Relaxed structures from a DFT study of these cases:
- the reaction Ru(tmm)(CO)2* + H2 → Ru(tmm)(CO)(H2)* + CO on amorphous Si3N4 with 4.3 NH2 and 4.3 NH per nm², carrying the product of Ru(tmm)(CO)3 → Ru(tmm)(CO)2* + CO
- H2 adsorbed on amorphous Si3N4 with 4.3 NH2 and 4.3 NH per nm², carrying the product of Ru(tmm)(CO)3 → Ru(tmm)(CO)2* + CO
- the reaction Ru(tmm)(CO)2* + H2 → Ru(tmm)(CO)2(H2) (which leaves the surface) on amorphous Si3N4 with 4.3 NH2 and 4.3 NH per nm², carrying the product of Ru(tmm)(CO)3 → Ru(tmm)(CO)2* + CO
- the reaction Ru(tmm)(CO)2* + H2 → RuH(CO)2(tmm·H)* (and then RuC6H8O2 leaves to the gas) on amorphous Si3N4 with 4.3 NH2 and 4.3 NH per nm², carrying the product of Ru(tmm)(CO)3 → Ru(tmm)(CO)2* + CO

They can include metastable forms and reference structures, such as a clean host or a free molecule. Learned potentials proposed many of the starting structures, and made any amorphous part.

A slab (C6H36N46O2RuSi31), relaxed in r2SCAN+rVV10 with the first 39 atoms held:
122
Lattice="10.7284 0 0 0.5929 10.8538 0 0 0 27.5" pbc="T T F"
H 2.188 4.547 6
H 5.754 2.33 6.18
H 10.494 4.26 6.169
H 3.997 7.335 6.398
H 6.981 8.052 6.418
H 3.483 2.948 6.589
H 6.258 10.457 6.727
H 5.228 4.858 6.786
Si 1.007 4.578 6.898
H 1.956 8.568 7.009
H 10.335 1.802 7.178
N 3.734 6.919 7.282
Si 5.192 1.868 7.478
N 3.711 2.662 7.536
N 8.811 6.255 7.483
H 2.967 10.382 7.474
N 5.474 0.144 7.553
H 8.732 0.884 7.606
H 11.187 8.916 7.608
N 0.959 6.191 7.706
Si 7.428 7.49 7.714
N 8.138 0.096 7.828
Si 4.791 5.75 7.882
Si 2.231 7.385 7.867
N 10.335 8.554 8.019
N 1.193 3.546 8.276
Si 10.277 6.88 8.401
N 3.258 10.443 8.433
Si 10.619 2.415 8.501
N 6.178 6.616 8.522
Si 6.696 0.455 8.708
N 6.376 2.136 8.84
Si 2.89 3.427 8.774
Si 9.291 9.658 8.783
Si 8.696 4.95 8.914
N 7.897 8.588 8.904
N 9.094 3.269 8.985
N 3.942 4.813 9.137
N 2.371 7.853 9.543
N 0.546 1.138 9.55
Si 2.267 0.797 9.617
Si 3.488 9.263 9.628
Si 7.495 3.03 9.838
N 9.803 5.958 9.788
N 7.276 4.744 9.894
N 3.068 2.271 10.01
N 4.981 8.627 9.99
Si 6.638 8.922 10.039
Si 6.424 6.204 10.218
N 7.103 10.534 10.338
N 9.647 10.537 10.302
Si 3.928 5.09 10.825
N 3.435 10.56 10.804
Si 10.531 0.271 10.882
Si 1.97 7.077 11.099
N 7.018 7.6 11.114
N 5.008 6.287 11.234
N 2.312 5.35 11.311
N 7.786 2.461 11.457
Si 10.03 5.753 11.453
Si 8.43 10.347 11.496
Si 3.652 2.453 11.638
N 4.64 3.791 11.607
Si 4.714 7.95 11.61
N 0.975 9.68 11.58
N 0.386 7.056 11.752
N 10.523 4.122 11.853
N 3.038 7.998 12.14
N 4.739 1.269 12.239
N 10.487 1.36 12.247
Si 9.425 2.761 12.277
N 8.973 8.869 12.326
Si 4.377 10.708 12.268
Si 1.456 4.256 12.386
Si 10.641 8.588 12.397
Si 6.447 1.769 12.541
H 5.072 4.016 12.5
N 8.723 6.04 12.52
N 2.22 2.715 12.613
Si 7.924 7.535 12.553
N 5.253 9.279 12.593
Si 2.142 9.379 12.828
N 7.382 0.381 12.888
Si 1.259 1.394 13.237
H 8.559 5.329 13.226
N 2.937 10.84 13.303
H 5.816 9.138 13.427
H 7.845 10.66 13.709
N 6.201 2.854 13.831
H 1.354 6.091 13.787
H 4.369 6.321 13.786
N 9.005 3.167 13.916
N 0.844 8.834 13.852
N 1.412 5.091 13.981
N 7.117 7.768 14.058
H 6.933 3.447 14.186
H 8.474 2.43 14.371
H 0.532 4.873 14.439
H 6.434 7.098 14.395
H 5.458 2.668 14.486
H 9.863 3.23 14.462
H 5.468 5.108 14.634
C 4.637 5.798 14.696
H 0.909 8.223 14.652
N 0.681 1.756 14.82
H 7.723 8.038 14.822
H 10.619 1.174 15.074
H 2.957 7.8 15.055
H 9.526 6.326 15.305
H 1.378 1.665 15.547
O 3.726 2.105 15.728
C 3.316 3.189 15.662
Ru 2.842 4.982 15.73
H 9.916 6.335 15.941
C 4.32 6.407 15.953
C 3.156 7.228 15.953
H 2.812 7.655 16.887
C 1.496 4.74 17.022
H 5.285 4.835 17.104
C 4.462 5.539 17.088
O 0.732 4.596 17.873
H 4.137 5.897 18.058

A slab (C6H36N46O2RuSi31), relaxed in r2SCAN+rVV10 with the first 39 atoms held:
122
Lattice="10.7284 0 0 0.5929 10.8538 0 0 0 27.5" pbc="T T F"
H 2.188 4.547 6
H 5.754 2.33 6.18
H 10.494 4.26 6.169
H 3.997 7.335 6.398
H 6.981 8.052 6.418
H 3.483 2.948 6.589
H 6.258 10.457 6.727
H 5.228 4.858 6.786
Si 1.007 4.578 6.898
H 1.956 8.568 7.009
H 10.335 1.802 7.178
N 3.734 6.919 7.282
Si 5.192 1.868 7.478
N 3.711 2.662 7.536
N 8.811 6.255 7.483
H 2.967 10.382 7.474
N 5.474 0.144 7.553
H 8.732 0.884 7.606
H 11.187 8.916 7.608
N 0.959 6.191 7.706
Si 7.428 7.49 7.714
N 8.138 0.096 7.828
Si 4.791 5.75 7.882
Si 2.231 7.385 7.867
N 10.335 8.554 8.019
N 1.193 3.546 8.276
Si 10.277 6.88 8.401
N 3.258 10.443 8.433
Si 10.619 2.415 8.501
N 6.178 6.616 8.522
Si 6.696 0.455 8.708
N 6.376 2.136 8.84
Si 2.89 3.427 8.774
Si 9.291 9.658 8.783
Si 8.696 4.95 8.914
N 7.897 8.588 8.904
N 9.094 3.269 8.985
N 3.942 4.813 9.137
N 2.371 7.853 9.543
N 0.546 1.138 9.549
Si 2.267 0.797 9.617
Si 3.489 9.263 9.628
Si 7.495 3.03 9.839
N 9.802 5.959 9.788
N 7.275 4.743 9.894
N 3.068 2.271 10.011
N 4.982 8.626 9.992
Si 6.638 8.921 10.04
Si 6.425 6.204 10.218
N 7.102 10.534 10.338
N 9.646 10.538 10.301
Si 3.929 5.09 10.825
N 3.436 10.56 10.804
Si 10.531 0.271 10.881
Si 1.971 7.077 11.099
N 7.021 7.598 11.114
N 5.008 6.287 11.236
N 2.313 5.35 11.31
N 7.785 2.461 11.458
Si 10.03 5.752 11.452
Si 8.429 10.347 11.496
Si 3.652 2.453 11.638
N 4.64 3.791 11.608
Si 4.714 7.95 11.612
N 0.976 9.68 11.577
N 0.386 7.056 11.749
N 10.523 4.12 11.848
N 3.037 7.997 12.141
N 4.739 1.268 12.24
N 10.488 1.359 12.246
Si 9.425 2.76 12.276
N 8.973 8.869 12.325
Si 4.378 10.707 12.268
Si 1.454 4.256 12.383
Si 10.64 8.589 12.393
Si 6.447 1.769 12.542
H 5.074 4.017 12.499
N 8.725 6.039 12.521
N 2.221 2.717 12.616
Si 7.926 7.533 12.553
N 5.254 9.278 12.595
Si 2.141 9.38 12.825
N 7.382 0.381 12.889
Si 1.26 1.394 13.237
H 8.577 5.338 13.241
N 2.937 10.84 13.302
H 5.818 9.14 13.429
H 7.849 10.661 13.71
N 6.197 2.851 13.833
H 1.346 6.098 13.769
H 4.402 6.293 13.82
N 0.842 8.837 13.848
N 9.012 3.166 13.915
N 1.397 5.1 13.974
N 7.118 7.761 14.061
H 6.919 3.452 14.194
H 8.463 2.445 14.373
H 0.507 4.887 14.414
H 6.427 7.093 14.384
H 5.441 2.675 14.476
H 9.871 3.209 14.461
H 5.459 5.096 14.741
H 0.909 8.228 14.65
N 0.681 1.753 14.82
C 4.632 5.793 14.754
H 7.737 7.988 14.829
H 2.954 7.807 15.005
H 10.621 1.17 15.076
H 1.379 1.668 15.547
C 3.285 3.223 15.704
Ru 2.798 5.013 15.746
O 3.707 2.143 15.769
C 3.119 7.26 15.925
C 4.277 6.435 15.984
H 7.751 3.614 16.843
H 2.746 7.715 16.835
H 7.205 3.111 16.862
C 1.401 4.789 16.99
C 4.375 5.597 17.145
H 5.193 4.889 17.209
O 0.593 4.652 17.8
H 4.018 5.982 18.092

A slab (C6H34N46O2RuSi31), relaxed in r2SCAN+rVV10 with the first 39 atoms held:
120
Lattice="10.7284 0 0 0.5929 10.8538 0 0 0 27.5" pbc="T T F"
H 2.188 4.547 6
H 5.754 2.33 6.18
H 10.494 4.26 6.169
H 3.997 7.335 6.398
H 6.981 8.052 6.418
H 3.483 2.948 6.589
H 6.258 10.457 6.727
H 5.228 4.858 6.786
Si 1.007 4.578 6.898
H 1.956 8.568 7.009
H 10.335 1.802 7.178
N 3.734 6.919 7.282
Si 5.192 1.868 7.478
N 3.711 2.662 7.536
N 8.811 6.255 7.483
H 2.967 10.382 7.474
N 5.474 0.144 7.553
H 8.732 0.884 7.606
H 11.187 8.916 7.608
N 0.959 6.191 7.706
Si 7.428 7.49 7.714
N 8.138 0.096 7.828
Si 4.791 5.75 7.882
Si 2.231 7.385 7.867
N 10.335 8.554 8.019
N 1.193 3.546 8.276
Si 10.277 6.88 8.401
N 3.258 10.443 8.433
Si 10.619 2.415 8.501
N 6.178 6.616 8.522
Si 6.696 0.455 8.708
N 6.376 2.136 8.84
Si 2.89 3.427 8.774
Si 9.291 9.658 8.783
Si 8.696 4.95 8.914
N 7.897 8.588 8.904
N 9.094 3.269 8.985
N 3.942 4.813 9.137
N 2.371 7.853 9.543
N 0.544 1.135 9.548
Si 2.266 0.796 9.612
Si 3.491 9.26 9.628
Si 7.496 3.029 9.835
N 9.805 5.961 9.785
N 7.277 4.742 9.896
N 3.067 2.27 10.007
N 4.986 8.625 9.994
Si 6.644 8.918 10.045
Si 6.429 6.204 10.217
N 7.107 10.533 10.342
N 9.649 10.525 10.309
Si 3.931 5.096 10.83
N 3.439 10.564 10.798
Si 10.533 0.263 10.882
Si 1.973 7.08 11.114
N 7.045 7.587 11.102
N 5.017 6.288 11.246
N 2.319 5.354 11.34
Si 10.038 5.753 11.444
N 7.795 2.457 11.451
Si 8.432 10.339 11.507
Si 3.662 2.454 11.626
N 4.651 3.791 11.592
Si 4.71 7.951 11.613
N 0.979 9.684 11.596
N 10.528 4.115 11.817
N 0.389 7.053 11.763
N 3.046 8.009 12.132
N 4.748 1.272 12.233
N 10.499 1.364 12.242
Si 4.392 10.706 12.248
Si 9.436 2.764 12.259
Si 1.451 4.254 12.394
Si 10.65 8.585 12.42
N 8.974 8.864 12.355
Si 6.456 1.772 12.537
H 5.099 4.014 12.477
N 8.75 6.037 12.53
N 2.239 2.718 12.614
Si 7.925 7.52 12.554
N 5.293 9.288 12.563
Si 2.154 9.373 12.836
N 7.395 0.39 12.897
Si 1.278 1.384 13.212
H 8.532 5.305 13.196
N 2.96 10.84 13.299
H 5.718 9.129 13.471
H 7.839 10.66 13.709
N 6.192 2.866 13.821
N 8.993 3.168 13.893
N 0.87 8.826 13.865
N 7.07 7.678 14.042
N 1.248 4.86 14.08
H 0.445 5.485 14.081
H 6.908 3.471 14.188
H 6.314 7.049 14.274
H 8.511 2.415 14.372
H 5.398 2.745 14.426
H 9.805 3.385 14.457
H 0.95 4.017 14.583
H 0.993 8.136 14.593
N 0.756 1.736 14.827
H 7.648 7.816 14.861
H 10.63 1.246 15.067
O 4.174 7.926 15.085
C 3.454 7.033 15.247
H 1.457 1.448 15.501
H 3.511 3.098 15.46
Ru 2.369 5.666 15.91
C 3.829 3.961 16.039
H 4.871 4.243 15.962
C 1.003 6.789 16.527
H 1.361 3.112 16.758
O 10.919 7.435 17.035
C 3.13 4.28 17.244
C 1.736 3.983 17.278
H 4.489 5.912 17.721
C 3.463 5.569 17.79
H 1.161 4.313 18.134
H 2.913 5.922 18.654

A slab (H28N46Si31), relaxed in r2SCAN+rVV10 with the first 39 atoms held:
105
Lattice="10.7284 0 0 0.5929 10.8538 0 0 0 27.5" pbc="T T F"
H 2.188 4.547 6
H 5.754 2.33 6.18
H 10.494 4.26 6.169
H 3.997 7.335 6.398
H 6.981 8.052 6.418
H 3.483 2.948 6.589
H 6.258 10.457 6.727
H 5.228 4.858 6.786
Si 1.007 4.578 6.898
H 1.956 8.568 7.009
H 10.335 1.802 7.178
N 3.734 6.919 7.282
Si 5.192 1.868 7.478
N 3.711 2.662 7.536
N 8.811 6.255 7.483
H 2.967 10.382 7.474
N 5.474 0.144 7.553
H 8.732 0.884 7.606
H 11.187 8.916 7.608
N 0.959 6.191 7.706
Si 7.428 7.49 7.714
N 8.138 0.096 7.828
Si 4.791 5.75 7.882
Si 2.231 7.385 7.867
N 10.335 8.554 8.019
N 1.193 3.546 8.276
Si 10.277 6.88 8.401
N 3.258 10.443 8.433
Si 10.619 2.415 8.501
N 6.178 6.616 8.522
Si 6.696 0.455 8.708
N 6.376 2.136 8.84
Si 2.89 3.427 8.774
Si 9.291 9.658 8.783
Si 8.696 4.95 8.914
N 7.897 8.588 8.904
N 9.094 3.269 8.985
N 3.942 4.813 9.137
N 2.371 7.853 9.543
Si 2.26 0.795 9.615
N 0.538 1.137 9.561
Si 3.485 9.261 9.628
Si 7.496 3.029 9.838
N 9.803 5.96 9.787
N 7.274 4.74 9.891
N 3.076 2.261 9.997
N 4.979 8.626 10
Si 6.639 8.916 10.039
Si 6.424 6.199 10.215
N 7.1 10.53 10.344
N 9.643 10.519 10.316
Si 3.916 5.099 10.822
N 3.425 10.559 10.807
Si 10.523 0.267 10.898
Si 1.961 7.07 11.101
N 7.04 7.587 11.096
N 5.012 6.284 11.249
N 2.29 5.347 11.265
Si 10.04 5.742 11.45
N 7.788 2.46 11.458
Si 8.422 10.338 11.511
Si 3.651 2.448 11.621
N 4.629 3.794 11.597
Si 4.697 7.945 11.615
N 0.963 9.682 11.612
N 10.531 4.112 11.831
N 11.108 7.056 11.76
N 3.032 7.994 12.142
N 4.74 1.269 12.239
N 10.479 1.355 12.269
Si 9.434 2.774 12.274
Si 4.378 10.706 12.26
Si 1.469 4.262 12.396
Si 10.634 8.577 12.424
N 8.956 8.864 12.378
Si 6.448 1.776 12.54
H 5.077 4.026 12.477
N 8.729 6.022 12.513
Si 7.918 7.506 12.541
N 2.222 2.694 12.582
N 5.263 9.278 12.584
Si 2.144 9.367 12.839
N 7.383 0.391 12.899
Si 1.268 1.396 13.225
H 8.585 5.322 13.232
N 2.945 10.831 13.316
H 5.756 9.118 13.456
H 7.841 10.671 13.718
N 6.193 2.859 13.838
N 9.005 3.2 13.908
N 0.858 8.814 13.877
N 1.615 4.979 13.954
N 7.028 7.629 14.032
H 1.29 5.928 14.067
H 6.907 3.477 14.187
H 6.374 6.881 14.234
H 8.564 2.441 14.418
H 5.362 2.797 14.402
H 9.851 3.435 14.419
H 0.965 8.146 14.627
H 1.369 4.404 14.748
N 0.781 1.819 14.834
H 7.614 7.769 14.845
H 10.722 1.273 15.164
H 1.534 1.698 15.502

A slab (H28N46Si31), relaxed in r2SCAN+rVV10 with the first 39 atoms held:
105
Lattice="10.7284 0 0 0.5929 10.8538 0 0 0 27.5" pbc="T T F"
H 2.188 4.547 6
H 5.754 2.33 6.18
H 10.494 4.26 6.169
H 3.997 7.335 6.398
H 6.981 8.052 6.418
H 3.483 2.948 6.589
H 6.258 10.457 6.727
H 5.228 4.858 6.786
Si 1.007 4.578 6.898
H 1.956 8.568 7.009
H 10.335 1.802 7.178
N 3.734 6.919 7.282
Si 5.192 1.868 7.478
N 3.711 2.662 7.536
N 8.811 6.255 7.483
H 2.967 10.382 7.474
N 5.474 0.144 7.553
H 8.732 0.884 7.606
H 11.187 8.916 7.608
N 0.959 6.191 7.706
Si 7.428 7.49 7.714
N 8.138 0.096 7.828
Si 4.791 5.75 7.882
Si 2.231 7.385 7.867
N 10.335 8.554 8.019
N 1.193 3.546 8.276
Si 10.277 6.88 8.401
N 3.258 10.443 8.433
Si 10.619 2.415 8.501
N 6.178 6.616 8.522
Si 6.696 0.455 8.708
N 6.376 2.136 8.84
Si 2.89 3.427 8.774
Si 9.291 9.658 8.783
Si 8.696 4.95 8.914
N 7.897 8.588 8.904
N 9.094 3.269 8.985
N 3.942 4.813 9.137
N 2.371 7.853 9.543
Si 2.26 0.795 9.615
N 0.538 1.137 9.561
Si 3.485 9.261 9.629
Si 7.496 3.029 9.837
N 9.803 5.959 9.787
N 7.273 4.74 9.891
N 3.076 2.26 9.996
N 4.979 8.626 10
Si 6.638 8.916 10.039
Si 6.424 6.199 10.215
N 7.101 10.53 10.344
N 9.643 10.518 10.316
Si 3.917 5.099 10.822
N 3.425 10.559 10.807
Si 10.523 0.267 10.897
Si 1.961 7.07 11.101
N 7.039 7.588 11.096
N 5.013 6.284 11.248
N 2.29 5.348 11.266
Si 10.04 5.742 11.45
N 7.788 2.46 11.458
Si 8.422 10.338 11.511
Si 3.652 2.449 11.62
N 4.63 3.794 11.596
Si 4.698 7.944 11.615
N 0.963 9.682 11.612
N 10.531 4.113 11.833
N 11.107 7.057 11.759
N 3.032 7.994 12.142
N 4.74 1.269 12.238
N 10.479 1.354 12.269
Si 9.434 2.774 12.275
Si 4.378 10.706 12.26
Si 1.47 4.263 12.396
Si 10.634 8.577 12.423
N 8.956 8.864 12.378
Si 6.448 1.776 12.54
H 5.079 4.025 12.476
N 8.727 6.021 12.512
Si 7.919 7.506 12.542
N 2.223 2.694 12.58
N 5.263 9.278 12.585
Si 2.144 9.368 12.839
N 7.383 0.392 12.898
Si 1.269 1.398 13.224
H 8.588 5.323 13.234
N 2.944 10.831 13.315
H 5.756 9.117 13.456
H 7.846 10.673 13.72
N 6.192 2.862 13.836
N 9.005 3.196 13.909
N 0.858 8.815 13.877
N 1.618 4.982 13.953
N 7.032 7.63 14.033
H 1.312 5.938 14.06
H 6.912 3.47 14.191
H 6.397 6.871 14.251
H 8.564 2.434 14.413
H 5.366 2.791 14.407
H 9.853 3.422 14.421
H 0.962 8.151 14.629
H 1.357 4.416 14.749
N 0.785 1.829 14.832
H 7.617 7.8 14.841
H 10.744 1.267 15.177
H 1.548 1.735 15.492
